Relaxed structures from a DFT study of the etch step (*N)2SiF2 + HF(g) → (*N)SiF3 + *NH (HF breaking the Si-N back bond; once the site has reacted with 1 HF; the site also has a dative bond to *NH2) on β-Si3N4(0001) with 6.0 OH and 6.0 NH per nm²

They can include metastable forms, forms that only their symmetry keeps from distorting, and reference structures, such as a clean host or a free molecule. Many lattices were held, and may come from another functional. Learned potentials proposed many of the starting structures, and made any amorphous part.

A slab (3 F, 37 H, 60 N, 8 O and 45 Si atoms), relaxed in r2SCAN+rVV10 with the first 60 atoms held:
153
Lattice="13.1581 0 0 -6.5791 11.3953 0 0 0 25" pbc="T T F"
H 10.907 0.976 6
H 6.859 1.361 6
H 1.971 1.461 6
H 4.328 4.775 6
H 0.28 5.159 6
H 8.55 5.26 6
H -2.251 8.573 6
H 6.859 8.958 6
H 1.971 9.058 6
H 4.546 1.866 6.36
H -0.657 2.727 6.36
H 9.269 3.005 6.359
H -2.033 5.664 6.36
H 5.922 6.525 6.36
H 2.689 6.803 6.359
H 4.546 9.463 6.36
H -0.657 10.323 6.36
H -3.89 10.602 6.359
N 8.772 0 7.197
Si 10.487 0.212 7.197
Si 7.731 1.379 7.197
Si 1.52 2.207 7.197
N -0.203 2.392 7.197
N 4.609 2.426 7.197
N 8.752 2.779 7.197
N 2.193 3.798 7.197
Si 3.908 4.011 7.197
Si 1.152 5.177 7.197
Si 8.099 6.006 7.197
N -1.97 6.225 7.197
N 6.376 6.191 7.197
N 2.173 6.577 7.197
N -4.386 7.597 7.197
Si -2.672 7.809 7.197
Si 7.731 8.975 7.197
Si 1.52 9.804 7.197
N -0.203 9.989 7.197
N 4.609 10.023 7.197
N -4.406 10.375 7.197
N 4.386 0 8.649
N 10.985 1.02 8.649
N 1.97 1.372 8.649
N 6.783 1.406 8.649
Si 5.059 1.591 8.649
Si -1.152 2.42 8.649
Si 9.251 3.586 8.649
N -2.193 3.799 8.649
N 4.406 4.818 8.649
N 0.203 5.205 8.649
N 8.549 5.171 8.649
Si -1.52 5.389 8.649
Si 5.427 6.218 8.649
Si 2.672 7.384 8.649
N 4.386 7.597 8.649
N -2.173 8.617 8.649
N 1.97 8.969 8.649
N 6.782 9.003 8.649
Si 5.059 9.188 8.649
Si -1.152 10.017 8.649
Si -3.908 11.183 8.649
Si 10.5 0.19 10.098
Si 7.746 1.377 10.089
Si 1.518 2.191 10.139
N -0.218 2.407 10.097
N 4.621 2.419 10.091
N 8.763 2.784 10.091
N 2.189 3.788 10.125
Si 3.907 3.999 10.097
Si 1.16 5.178 10.094
Si 8.073 6.011 10.097
N -1.965 6.218 10.089
N 6.347 6.186 10.106
N 2.181 6.584 10.095
N 8.772 7.594 10.116
Si -2.668 7.805 10.1
Si 7.743 8.988 10.098
Si 1.503 9.799 10.099
N -0.218 9.994 10.099
N 4.628 10.005 10.109
N -4.384 10.382 10.096
N 2.205 11.386 10.12
N 6.818 1.409 11.536
Si 5.1 1.6 11.548
Si -1.221 2.446 11.489
Si 9.211 3.611 11.549
N 0.208 5.203 11.548
N 8.493 5.17 11.548
Si -1.514 5.407 11.545
N 1.94 8.958 11.547
N 6.811 9.001 11.55
N 4.401 0.019 11.637
N 11.008 1.001 11.562
N 1.914 1.35 11.602
N 10.927 3.827 11.608
N 4.364 4.802 11.553
Si 5.397 6.187 11.573
Si 2.671 7.391 11.557
N -2.147 8.583 11.551
Si 5.1 9.176 11.571
Si -1.169 10.009 11.564
Si -3.901 11.19 11.567
N 4.387 7.597 11.666
N 4.66 2.489 12.942
N 8.766 2.716 12.95
N -4.315 10.247 12.911
Si 10.471 0.2 13.008
Si 7.738 1.343 13.004
N -0.279 2.609 12.984
Si 3.829 3.981 13.012
Si 1.185 5.118 12.99
Si 8.093 6.002 13.022
N -2.012 6.237 12.969
N 6.39 6.196 12.984
N 2.197 6.495 12.954
Si -2.696 7.833 13.027
Si 7.763 8.952 13.015
Si 1.531 9.797 13.01
N -0.167 10.011 12.969
N 4.58 10.035 12.98
N 8.77 7.565 13.142
N 2.198 11.376 13.127
Si 1.489 1.982 13.205
N 2.12 3.698 13.171
H -0.431 3.55 13.343
H 4.225 1.855 13.612
H 9.505 2.695 13.65
H -2.527 5.617 13.599
H 2.97 6.403 13.616
H 6.086 6.913 13.645
H 4.112 9.401 13.63
H -0.48 10.71 13.646
H -0.81 2.04 13.663
H -3.915 10.561 13.789
F 0.617 0.7 13.87
H -0.603 5.798 14.112
O 10.948 1.138 14.28
O 6.778 1.314 14.322
F 2.668 1.51 14.266
H 6.064 1.971 14.256
H 8.385 4.229 14.288
O 4.264 4.876 14.315
O 0.152 5.188 14.287
H 5.189 5.165 14.255
O 8.631 5.165 14.32
H 1.875 8.02 14.254
O 6.787 8.93 14.322
H -1.29 8.952 14.274
O 2.068 8.97 14.313
H 6.125 9.637 14.271
O -2.197 8.621 14.358
H 11.428 0.745 15.017
H 0.115 3.959 15.399
F 0.054 3.079 15.749

A slab (3 F, 37 H, 60 N, 8 O and 45 Si atoms), relaxed in r2SCAN+rVV10 with the first 60 atoms held:
153
Lattice="13.1581 0 0 -6.5791 11.3953 0 0 0 25" pbc="T T F"
H 10.907 0.976 6
H 6.859 1.361 6
H 1.971 1.461 6
H 4.328 4.775 6
H 0.28 5.159 6
H 8.55 5.26 6
H -2.251 8.573 6
H 6.859 8.958 6
H 1.971 9.058 6
H 4.546 1.866 6.36
H -0.657 2.727 6.36
H 9.269 3.005 6.359
H -2.033 5.664 6.36
H 5.922 6.525 6.36
H 2.689 6.803 6.359
H 4.546 9.463 6.36
H -0.657 10.323 6.36
H -3.89 10.602 6.359
N 8.772 0 7.197
Si 10.487 0.212 7.197
Si 7.731 1.379 7.197
Si 1.52 2.207 7.197
N -0.203 2.392 7.197
N 4.609 2.426 7.197
N 8.752 2.779 7.197
N 2.193 3.798 7.197
Si 3.908 4.011 7.197
Si 1.152 5.177 7.197
Si 8.099 6.006 7.197
N -1.97 6.225 7.197
N 6.376 6.191 7.197
N 2.173 6.577 7.197
N -4.386 7.597 7.197
Si -2.672 7.809 7.197
Si 7.731 8.975 7.197
Si 1.52 9.804 7.197
N -0.203 9.989 7.197
N 4.609 10.023 7.197
N -4.406 10.375 7.197
N 4.386 0 8.649
N 10.985 1.02 8.649
N 1.97 1.372 8.649
N 6.783 1.406 8.649
Si 5.059 1.591 8.649
Si -1.152 2.42 8.649
Si 9.251 3.586 8.649
N -2.193 3.799 8.649
N 4.406 4.818 8.649
N 0.203 5.205 8.649
N 8.549 5.171 8.649
Si -1.52 5.389 8.649
Si 5.427 6.218 8.649
Si 2.672 7.384 8.649
N 4.386 7.597 8.649
N -2.173 8.617 8.649
N 1.97 8.969 8.649
N 6.782 9.003 8.649
Si 5.059 9.188 8.649
Si -1.152 10.017 8.649
Si -3.908 11.183 8.649
Si 10.495 0.189 10.095
Si 7.745 1.379 10.088
N -0.223 2.411 10.094
N 4.622 2.418 10.09
N 8.763 2.781 10.089
Si 3.909 3.993 10.093
Si 1.166 5.17 10.092
Si 8.08 6.012 10.097
N -1.959 6.214 10.09
N 6.354 6.192 10.099
N 2.182 6.58 10.095
N -4.381 7.595 10.118
Si -2.661 7.802 10.1
Si 7.749 8.993 10.096
Si 1.497 9.804 10.094
N -0.221 9.997 10.098
N 4.627 10.007 10.105
N -4.384 10.387 10.095
N 2.201 11.388 10.113
Si 1.506 2.164 10.183
N 2.192 3.776 10.179
N 6.815 1.418 11.535
Si 5.097 1.59 11.542
Si -1.23 2.436 11.479
Si 9.211 3.606 11.546
N 4.385 4.814 11.539
N 0.217 5.19 11.547
N 8.487 5.161 11.545
Si -1.517 5.397 11.547
Si 2.673 7.412 11.543
N -2.131 8.569 11.548
N 1.935 8.968 11.542
N 6.812 8.995 11.545
N 4.395 0.019 11.628
N 10.995 0.995 11.559
N 10.925 3.822 11.601
Si 5.411 6.211 11.56
Si 5.103 9.183 11.567
Si -1.176 10.008 11.561
Si -3.915 11.199 11.58
N 1.852 1.334 11.663
N 4.388 7.604 11.653
N 4.649 2.479 12.938
N 8.767 2.712 12.949
N 2.193 6.535 12.945
N -4.259 10.167 12.878
Si 10.465 0.19 13.007
Si 7.733 1.345 13.004
N -0.317 2.552 12.974
Si 3.93 4.011 12.996
Si 1.155 5.191 12.997
Si 8.095 5.984 13.024
N -2.014 6.23 12.96
N 6.391 6.204 12.977
Si -2.697 7.824 13.022
Si 7.77 8.925 13.004
Si 1.523 9.805 13.008
N -0.175 10.016 12.967
N 4.564 10.024 12.97
N 8.773 7.538 13.146
N 2.191 11.381 13.122
N 2.19 3.779 13.319
Si 1.309 1.736 13.42
H -0.358 3.492 13.375
H 4.123 1.847 13.55
H -0.932 2.051 13.64
H -2.501 5.609 13.61
H 2.964 6.445 13.608
H 6.102 6.938 13.628
H 4.111 9.39 13.628
H -0.486 10.715 13.643
F 0.412 0.361 13.682
H 9.503 2.696 13.652
H -3.809 10.435 13.746
F 2.724 1.133 14.062
H 6.021 1.94 14.222
H -0.588 5.786 14.168
O 10.934 1.076 14.323
O 6.764 1.317 14.315
H 8.366 4.2 14.278
O 4.34 4.88 14.321
O 8.605 5.138 14.324
O 0.163 5.169 14.291
H 5.257 5.201 14.271
H 1.843 8.044 14.284
H -1.29 8.948 14.265
O 6.787 8.901 14.308
O 2.057 8.988 14.32
H 6.155 9.635 14.276
H 2.156 3.761 14.351
O -2.193 8.605 14.357
H 11.615 0.685 14.885
F 0.967 2.321 14.962

A slab (3 F, 37 H, 60 N, 8 O and 45 Si atoms), relaxed in r2SCAN+rVV10 with the first 60 atoms held:
153
Lattice="13.1581 0 0 -6.5791 11.3953 0 0 0 25" pbc="T T F"
H 10.907 0.976 6
H 6.859 1.361 6
H 1.971 1.461 6
H 4.328 4.775 6
H 0.28 5.159 6
H 8.55 5.26 6
H -2.251 8.573 6
H 6.859 8.958 6
H 1.971 9.058 6
H 4.546 1.866 6.36
H -0.657 2.727 6.36
H 9.269 3.005 6.359
H -2.033 5.664 6.36
H 5.922 6.525 6.36
H 2.689 6.803 6.359
H 4.546 9.463 6.36
H -0.657 10.323 6.36
H -3.89 10.602 6.359
N 8.772 0 7.197
Si 10.487 0.212 7.197
Si 7.731 1.379 7.197
Si 1.52 2.207 7.197
N -0.203 2.392 7.197
N 4.609 2.426 7.197
N 8.752 2.779 7.197
N 2.193 3.798 7.197
Si 3.908 4.011 7.197
Si 1.152 5.177 7.197
Si 8.099 6.006 7.197
N -1.97 6.225 7.197
N 6.376 6.191 7.197
N 2.173 6.577 7.197
N -4.386 7.597 7.197
Si -2.672 7.809 7.197
Si 7.731 8.975 7.197
Si 1.52 9.804 7.197
N -0.203 9.989 7.197
N 4.609 10.023 7.197
N -4.406 10.375 7.197
N 4.386 0 8.649
N 10.985 1.02 8.649
N 1.97 1.372 8.649
N 6.783 1.406 8.649
Si 5.059 1.591 8.649
Si -1.152 2.42 8.649
Si 9.251 3.586 8.649
N -2.193 3.799 8.649
N 4.406 4.818 8.649
N 0.203 5.205 8.649
N 8.549 5.171 8.649
Si -1.52 5.389 8.649
Si 5.427 6.218 8.649
Si 2.672 7.384 8.649
N 4.386 7.597 8.649
N -2.173 8.617 8.649
N 1.97 8.969 8.649
N 6.782 9.003 8.649
Si 5.059 9.188 8.649
Si -1.152 10.017 8.649
Si -3.908 11.183 8.649
N 8.767 -0.001 10.102
Si 10.48 0.179 10.081
Si 7.739 1.389 10.091
N -0.227 2.404 10.087
N 4.614 2.419 10.091
N 8.764 2.787 10.091
Si 3.906 3.998 10.102
Si 1.168 5.181 10.109
Si 8.083 6.013 10.096
N -1.948 6.21 10.099
N 6.359 6.194 10.094
N 2.185 6.591 10.103
N -4.376 7.594 10.12
Si -2.655 7.8 10.103
Si 7.75 8.989 10.095
Si 1.494 9.812 10.09
N -0.223 9.997 10.096
N 4.624 10.008 10.099
N -4.377 10.379 10.088
Si 1.504 2.161 10.176
N 2.185 3.776 10.187
Si -1.269 2.391 11.449
N 10.969 0.977 11.538
N 6.808 1.438 11.539
Si 5.087 1.6 11.549
Si 9.216 3.613 11.549
N 4.389 4.827 11.544
N 8.498 5.168 11.544
Si 2.688 7.447 11.539
N 1.942 8.995 11.54
N 6.816 9.011 11.544
N 4.4 0.018 11.631
N 10.938 3.812 11.609
N 0.243 5.228 11.595
Si -1.505 5.397 11.564
Si 5.416 6.222 11.554
N 4.402 7.62 11.64
N -2.125 8.57 11.551
Si 5.106 9.201 11.569
Si -1.168 10.009 11.563
Si -3.9 11.181 11.568
N 1.847 1.307 11.653
H 0.204 3.5 12.48
N -0.189 2.612 12.807
N 4.606 2.484 12.938
N -4.266 10.172 12.877
Si 10.469 0.217 13.021
Si 7.727 1.368 13.01
N 8.765 2.734 12.956
Si 3.94 4.048 13.024
Si 8.105 5.992 13.022
N -2.018 6.227 12.969
N 6.407 6.225 12.96
N 2.228 6.626 12.971
Si -2.69 7.822 13.024
Si 7.767 8.924 13.005
Si 1.534 9.832 13.013
N -0.167 10.031 12.965
N 4.557 10.043 12.966
N 8.772 0.016 13.132
Si 1.186 5.298 13.076
N 8.78 7.546 13.149
Si 1.246 1.601 13.378
N 2.223 3.908 13.355
H 4.076 1.854 13.544
F 0.287 0.297 13.617
H 9.524 2.678 13.635
H -0.717 2.855 13.646
H -2.494 5.608 13.627
H 3.02 6.519 13.606
H 6.107 6.94 13.625
H 4.121 9.413 13.639
H -0.483 10.729 13.64
H -3.732 10.366 13.716
F 2.66 1.082 14.057
H 5.995 1.953 14.207
H -0.579 5.868 14.23
O 10.933 1.151 14.286
O 6.746 1.341 14.311
H 8.399 4.199 14.257
O 4.436 4.892 14.334
O 8.606 5.145 14.324
H 5.363 5.177 14.264
H 1.875 8.079 14.285
O 6.787 8.893 14.31
H -1.281 8.955 14.263
O 2.06 9.03 14.333
H 6.16 9.63 14.308
H 2.133 3.734 14.364
O 0.2 5.297 14.363
O -2.187 8.619 14.35
H 11.815 0.968 14.638
F 0.882 2.249 14.883

A slab (3 F, 37 H, 60 N, 8 O and 45 Si atoms), relaxed in r2SCAN+rVV10 with the first 60 atoms held:
153
Lattice="13.1581 0 0 -6.5791 11.3953 0 0 0 25" pbc="T T F"
H 10.907 0.976 6
H 6.859 1.361 6
H 1.971 1.461 6
H 4.328 4.775 6
H 0.28 5.159 6
H 8.55 5.26 6
H -2.251 8.573 6
H 6.859 8.958 6
H 1.971 9.058 6
H 4.546 1.866 6.36
H -0.657 2.727 6.36
H 9.269 3.005 6.359
H -2.033 5.664 6.36
H 5.922 6.525 6.36
H 2.689 6.803 6.359
H 4.546 9.463 6.36
H -0.657 10.323 6.36
H -3.89 10.602 6.359
N 8.772 0 7.197
Si 10.487 0.212 7.197
Si 7.731 1.379 7.197
Si 1.52 2.207 7.197
N -0.203 2.392 7.197
N 4.609 2.426 7.197
N 8.752 2.779 7.197
N 2.193 3.798 7.197
Si 3.908 4.011 7.197
Si 1.152 5.177 7.197
Si 8.099 6.006 7.197
N -1.97 6.225 7.197
N 6.376 6.191 7.197
N 2.173 6.577 7.197
N -4.386 7.597 7.197
Si -2.672 7.809 7.197
Si 7.731 8.975 7.197
Si 1.52 9.804 7.197
N -0.203 9.989 7.197
N 4.609 10.023 7.197
N -4.406 10.375 7.197
N 4.386 0 8.649
N 10.985 1.02 8.649
N 1.97 1.372 8.649
N 6.783 1.406 8.649
Si 5.059 1.591 8.649
Si -1.152 2.42 8.649
Si 9.251 3.586 8.649
N -2.193 3.799 8.649
N 4.406 4.818 8.649
N 0.203 5.205 8.649
N 8.549 5.171 8.649
Si -1.52 5.389 8.649
Si 5.427 6.218 8.649
Si 2.672 7.384 8.649
N 4.386 7.597 8.649
N -2.173 8.617 8.649
N 1.97 8.969 8.649
N 6.782 9.003 8.649
Si 5.059 9.188 8.649
Si -1.152 10.017 8.649
Si -3.908 11.183 8.649
N 8.753 0.014 10.1
Si 10.469 0.21 10.091
Si 7.732 1.411 10.102
N -0.223 2.4 10.111
N 4.602 2.414 10.089
N 8.76 2.812 10.108
Si 3.902 4.003 10.106
Si 1.161 5.188 10.117
Si 8.084 5.996 10.095
N -1.949 6.209 10.108
N 6.36 6.184 10.095
N 2.183 6.596 10.104
N 8.781 7.573 10.107
Si -2.665 7.793 10.093
Si 7.738 8.946 10.086
Si 1.504 9.821 10.085
N -0.216 9.987 10.089
N 4.619 10.028 10.096
N -4.346 10.309 10.063
Si 1.519 2.173 10.154
N 2.184 3.789 10.166
N 10.857 1.078 11.531
N 1.968 1.276 11.537
N 6.782 1.474 11.547
Si -1.211 2.399 11.524
Si 2.672 7.452 11.544
N -2.172 8.61 11.542
N 6.793 8.928 11.524
N 1.937 9.007 11.538
Si -3.829 11.174 11.452
Si 5.06 1.607 11.558
Si 9.243 3.614 11.581
N 4.4 4.82 11.554
N 8.539 5.191 11.553
N 0.236 5.253 11.595
Si -1.49 5.406 11.584
Si 5.414 6.228 11.556
N 4.388 7.62 11.641
Si 5.078 9.211 11.567
Si -1.135 9.992 11.555
N -2.148 11.383 11.641
N -2.181 3.816 11.698
F 13.084 0.014 12.076
H 0.697 3.06 12.751
N -0.046 2.358 12.904
N 4.486 10.057 12.94
Si 10.415 0.246 12.992
Si 7.69 1.401 13.026
N 4.502 2.442 12.953
N 8.727 2.774 12.997
Si 3.919 4.056 13.035
Si 8.129 6.063 12.999
N 6.429 6.243 12.95
N -2.019 6.273 12.979
N 2.186 6.661 12.982
Si -2.681 7.856 13.018
Si 7.696 8.968 12.989
Si 1.534 9.842 13.014
N -0.171 10.007 12.973
N -4.52 10.485 12.952
N 8.722 0.041 13.131
Si 1.009 0.794 13.052
Si 1.152 5.315 13.088
N -4.376 7.656 13.11
N 2.224 4.014 13.341
H 3.851 1.843 13.464
H -2.496 5.656 13.639
H 2.978 6.534 13.613
H 6.089 6.91 13.643
H 4.063 9.433 13.625
H -0.478 10.738 13.618
H 9.49 2.682 13.669
H -3.818 10.466 13.697
H -0.52 2.627 13.767
F 2.143 1.403 14.111
H 2.031 3.424 14.145
H 5.887 1.917 14.16
H 5.438 5.104 14.243
O 10.894 1.168 14.261
O 6.675 1.352 14.3
H 8.456 4.31 14.265
O 4.503 4.863 14.332
O 8.66 5.26 14.319
H -0.625 5.838 14.258
H 1.887 8.095 14.272
O -2.259 8.746 14.314
O 6.758 8.911 14.313
O 2.057 9.049 14.341
H -1.338 9.053 14.267
F 0.164 0.266 14.424
O 0.155 5.268 14.372
H 6.245 9.717 14.465
H 11.732 0.865 14.651

A slab (3 F, 37 H, 60 N, 8 O and 45 Si atoms), relaxed in r2SCAN+rVV10 with the first 60 atoms held:
153
Lattice="13.1581 0 0 -6.5791 11.3953 0 0 0 25" pbc="T T F"
H 10.907 0.976 6
H 6.859 1.361 6
H 1.971 1.461 6
H 4.328 4.775 6
H 0.28 5.159 6
H 8.55 5.26 6
H -2.251 8.573 6
H 6.859 8.958 6
H 1.971 9.058 6
H 4.546 1.866 6.36
H -0.657 2.727 6.36
H 9.269 3.005 6.359
H -2.033 5.664 6.36
H 5.922 6.525 6.36
H 2.689 6.803 6.359
H 4.546 9.463 6.36
H -0.657 10.323 6.36
H -3.89 10.602 6.359
N 8.772 0 7.197
Si 10.487 0.212 7.197
Si 7.731 1.379 7.197
Si 1.52 2.207 7.197
N -0.203 2.392 7.197
N 4.609 2.426 7.197
N 8.752 2.779 7.197
N 2.193 3.798 7.197
Si 3.908 4.011 7.197
Si 1.152 5.177 7.197
Si 8.099 6.006 7.197
N -1.97 6.225 7.197
N 6.376 6.191 7.197
N 2.173 6.577 7.197
N -4.386 7.597 7.197
Si -2.672 7.809 7.197
Si 7.731 8.975 7.197
Si 1.52 9.804 7.197
N -0.203 9.989 7.197
N 4.609 10.023 7.197
N -4.406 10.375 7.197
N 4.386 0 8.649
N 10.985 1.02 8.649
N 1.97 1.372 8.649
N 6.783 1.406 8.649
Si 5.059 1.591 8.649
Si -1.152 2.42 8.649
Si 9.251 3.586 8.649
N -2.193 3.799 8.649
N 4.406 4.818 8.649
N 0.203 5.205 8.649
N 8.549 5.171 8.649
Si -1.52 5.389 8.649
Si 5.427 6.218 8.649
Si 2.672 7.384 8.649
N 4.386 7.597 8.649
N -2.173 8.617 8.649
N 1.97 8.969 8.649
N 6.782 9.003 8.649
Si 5.059 9.188 8.649
Si -1.152 10.017 8.649
Si -3.908 11.183 8.649
Si 10.493 0.183 10.089
Si 7.745 1.379 10.09
Si 1.517 2.191 10.14
N -0.219 2.395 10.096
N 4.622 2.419 10.096
N 8.772 2.78 10.094
N 2.191 3.787 10.109
Si 3.906 4.001 10.093
Si 1.163 5.174 10.09
Si 8.09 6.015 10.094
N -1.956 6.211 10.099
N 6.364 6.194 10.095
N 2.172 6.586 10.094
N -4.381 7.602 10.111
Si -2.663 7.801 10.101
Si 7.743 8.993 10.099
Si 1.494 9.798 10.099
N -0.227 10 10.103
N 4.618 10.001 10.102
N -4.402 10.402 10.107
N 2.199 11.385 10.122
N 6.81 1.398 11.535
Si -1.199 2.405 11.499
Si 9.235 3.608 11.549
N 4.378 4.832 11.528
N 0.219 5.176 11.543
N 8.553 5.181 11.531
N 1.926 8.96 11.55
N 6.789 8.977 11.537
N 10.999 0.98 11.56
N 1.907 1.387 11.622
Si 5.091 1.602 11.557
Si -1.501 5.39 11.559
Si 5.422 6.204 11.557
Si 2.658 7.392 11.556
N -2.16 8.593 11.551
Si 5.084 9.158 11.557
Si -1.188 10.019 11.566
Si -3.94 11.214 11.596
N 4.375 0.024 11.665
N 10.963 3.795 11.654
N 4.373 7.588 11.653
N 4.705 2.533 12.95
N 8.759 2.714 12.94
N 6.427 6.146 12.925
N -4.453 10.28 12.927
Si 10.439 0.175 12.985
Si 7.729 1.348 13
N -0.209 2.377 12.983
Si 3.919 4.048 12.988
Si 1.174 5.127 12.996
Si 8.11 5.994 13.01
N -2.002 6.241 12.966
N 2.163 6.524 12.966
Si -2.695 7.825 13.022
Si 7.714 8.907 13.017
Si 1.507 9.79 13.013
N -0.186 10.02 12.971
N 4.557 10.017 12.962
N 2.218 3.772 13.11
N 8.775 7.563 13.134
N 2.177 11.37 13.145
Si 1.634 2.161 13.25
H -0.409 3.228 13.534
H -0.647 1.677 13.607
H 4.311 1.903 13.645
H 9.496 2.701 13.641
H -2.482 5.622 13.623
H 2.949 6.428 13.612
H 4.103 9.377 13.616
H -0.497 10.718 13.648
H 5.949 6.339 13.798
H -3.92 10.464 13.769
F 2.74 1.167 13.962
H -0.563 5.691 14.199
H 1.859 8.018 14.25
O 10.99 1.078 14.263
O 6.794 1.325 14.339
H 6.124 2.027 14.312
H 8.344 4.247 14.313
O 0.159 5.04 14.277
O 4.321 4.957 14.297
O 8.639 5.168 14.32
O -2.226 8.65 14.343
O 6.756 8.885 14.336
H -1.314 8.971 14.27
O 2.04 8.971 14.323
H 6.057 9.551 14.28
F 1.067 2.29 14.904
H 10.77 0.766 15.146
H 3.842 4.641 15.089
H 2.09 3.13 15.747
F 2.798 3.621 16.162

A slab (3 F, 37 H, 60 N, 8 O and 45 Si atoms), relaxed in r2SCAN+rVV10 with the first 60 atoms held:
153
Lattice="13.1581 0 0 -6.5791 11.3953 0 0 0 25" pbc="T T F"
H 10.907 0.976 6
H 6.859 1.361 6
H 1.971 1.461 6
H 4.328 4.775 6
H 0.28 5.159 6
H 8.55 5.26 6
H -2.251 8.573 6
H 6.859 8.958 6
H 1.971 9.058 6
H 4.546 1.866 6.36
H -0.657 2.727 6.36
H 9.269 3.005 6.359
H -2.033 5.664 6.36
H 5.922 6.525 6.36
H 2.689 6.803 6.359
H 4.546 9.463 6.36
H -0.657 10.323 6.36
H -3.89 10.602 6.359
N 8.772 0 7.197
Si 10.487 0.212 7.197
Si 7.731 1.379 7.197
Si 1.52 2.207 7.197
N -0.203 2.392 7.197
N 4.609 2.426 7.197
N 8.752 2.779 7.197
N 2.193 3.798 7.197
Si 3.908 4.011 7.197
Si 1.152 5.177 7.197
Si 8.099 6.006 7.197
N -1.97 6.225 7.197
N 6.376 6.191 7.197
N 2.173 6.577 7.197
N -4.386 7.597 7.197
Si -2.672 7.809 7.197
Si 7.731 8.975 7.197
Si 1.52 9.804 7.197
N -0.203 9.989 7.197
N 4.609 10.023 7.197
N -4.406 10.375 7.197
N 4.386 0 8.649
N 10.985 1.02 8.649
N 1.97 1.372 8.649
N 6.783 1.406 8.649
Si 5.059 1.591 8.649
Si -1.152 2.42 8.649
Si 9.251 3.586 8.649
N -2.193 3.799 8.649
N 4.406 4.818 8.649
N 0.203 5.205 8.649
N 8.549 5.171 8.649
Si -1.52 5.389 8.649
Si 5.427 6.218 8.649
Si 2.672 7.384 8.649
N 4.386 7.597 8.649
N -2.173 8.617 8.649
N 1.97 8.969 8.649
N 6.782 9.003 8.649
Si 5.059 9.188 8.649
Si -1.152 10.017 8.649
Si -3.908 11.183 8.649
Si 10.49 0.185 10.087
Si 7.745 1.381 10.092
Si 1.522 2.195 10.135
N -0.215 2.395 10.09
N 4.625 2.415 10.099
N 8.774 2.781 10.097
N 2.2 3.789 10.106
Si 3.916 3.998 10.091
Si 1.166 5.169 10.093
Si 8.087 6.013 10.096
N -1.954 6.213 10.103
N 6.363 6.2 10.091
N 2.172 6.586 10.099
N -4.384 7.599 10.11
Si -2.666 7.804 10.101
Si 7.744 8.993 10.096
Si 1.493 9.799 10.099
N -0.228 9.998 10.104
N 4.615 10.002 10.1
N -4.405 10.406 10.108
N 2.198 11.385 10.119
N 6.813 1.397 11.54
Si -1.198 2.407 11.49
N 4.409 4.822 11.519
N 8.528 5.17 11.541
N -2.195 8.619 11.541
N 1.93 8.962 11.549
N 6.787 8.984 11.532
N 11 0.982 11.556
N 1.918 1.397 11.615
Si 5.095 1.602 11.565
Si 9.24 3.608 11.556
N 0.227 5.148 11.553
Si -1.493 5.399 11.569
Si 5.424 6.211 11.552
Si 2.654 7.392 11.563
Si 5.08 9.165 11.553
Si -1.193 10.019 11.565
Si -3.937 11.221 11.593
N 4.376 0.027 11.669
N -2.19 3.797 11.653
N 4.373 7.591 11.662
N 8.76 2.714 12.947
N -1.962 6.294 12.929
N -4.463 10.299 12.931
Si 10.439 0.18 12.981
Si 7.729 1.347 13.007
N -0.196 2.366 12.969
N 4.723 2.536 12.96
Si 3.941 4.05 12.994
Si 1.182 5.122 12.994
Si 8.132 5.999 13.021
N 6.424 6.21 12.95
N 2.157 6.527 12.977
Si -2.691 7.831 13.019
Si 7.723 8.921 13.002
Si 1.504 9.791 13.012
N -0.187 10.009 12.967
N 4.558 10.02 12.963
N 2.25 3.784 13.109
N 8.774 7.576 13.134
N 2.179 11.369 13.139
Si 1.652 2.177 13.237
H -0.428 3.212 13.509
H -0.619 1.654 13.588
H 2.944 6.421 13.622
H 6.124 6.922 13.619
H 4.077 9.383 13.601
H 4.362 1.927 13.691
H 9.495 2.707 13.65
H -0.512 10.682 13.66
H -1.884 5.792 13.807
H -3.915 10.47 13.767
F 2.719 1.162 13.955
H 6.022 9.519 14.234
O 10.995 1.081 14.259
H 8.337 4.233 14.296
O 0.141 4.992 14.271
O 4.326 4.971 14.287
O 8.596 5.163 14.34
H 5.252 5.262 14.254
H 1.849 8.027 14.261
H -1.318 8.922 14.327
O 6.73 8.86 14.303
O 2.045 8.977 14.322
O 6.817 1.298 14.359
H 6.158 2.004 14.412
O -2.248 8.656 14.351
F 1.078 2.343 14.903
H 0.526 4.493 15.006
H 10.762 0.769 15.139
H 2.461 2.446 15.844
F 3.296 2.648 16.226
